Relaxed point defects in CuZn2GaTe4 (I-42m)

Each is one defect in a periodic cell, named by the atoms that it adds and removes. Nearby atoms may have rearranged, and its site needn't be the most stable one. Unless it was free, the lattice is the bulk crystal's, which may come from another functional.

One Cu vacancy (Cu7Ga8Te32Zn16), relaxed in r2SCAN:
63
Lattice="-12.1479 0 0 0 -12.1479 0 18.2218 18.2218 12.1131" pbc="T T T"
Ga -9.128 -9.128 0.042
Cu -6.074 -6.074 0
Cu 0 -6.074 0
Ga -3.02 -3.02 0.042
Cu -6.074 0 0
Te -1.449 -1.449 1.422
Te 1.449 1.449 1.422
Te -7.558 -7.558 1.491
Te -1.49 -7.572 1.483
Te -4.59 -4.59 1.491
Te 1.49 -4.576 1.483
Te -7.572 -1.49 1.483
Te -4.576 1.49 1.483
Zn -3.033 -6.081 3.026
Zn 3.033 -6.067 3.026
Zn -6.081 -3.033 3.026
Zn -0.045 -3.009 2.99
Zn -3.009 -0.045 2.99
Zn 3.009 0.045 2.99
Zn -6.067 3.033 3.026
Zn 0.045 3.009 2.99
Te 1.546 -1.546 4.546
Te -1.546 1.546 4.546
Te -1.549 -4.524 4.567
Te 4.525 -4.525 4.578
Te -4.524 -1.549 4.567
Te 4.524 1.549 4.567
Te -4.525 4.525 4.578
Te 1.549 4.524 4.567
Ga 0 0 6.037
Cu 3.027 -3.027 6.051
Ga 6.074 0 6.057
Cu -3.027 3.027 6.051
Cu 3.047 3.047 6.062
Ga 0 6.074 6.057
Ga 6.074 6.074 6.076
Cu 9.101 9.101 6.062
Te 1.549 1.549 7.535
Te 7.623 1.55 7.546
Te 10.598 4.525 7.546
Te 1.55 7.623 7.546
Te 4.525 10.598 7.546
Te 10.599 10.599 7.535
Te 4.528 4.528 7.567
Te 7.62 7.62 7.567
Zn 12.155 3.041 9.087
Zn 6.119 3.065 9.123
Zn 9.083 6.029 9.123
Zn 3.065 6.119 9.123
Zn 6.029 9.083 9.123
Zn 12.141 9.107 9.087
Zn 9.107 12.141 9.087
Zn 3.041 12.155 9.087
Te 13.646 4.584 10.63
Te 10.65 7.564 10.63
Te 7.564 10.65 10.63
Te 13.632 10.664 10.622
Te 4.584 13.646 10.63
Te 10.664 13.632 10.622
Te 7.523 4.625 10.691
Te 4.625 7.523 10.691
Ga 15.202 9.094 12.071
Ga 9.094 15.202 12.071
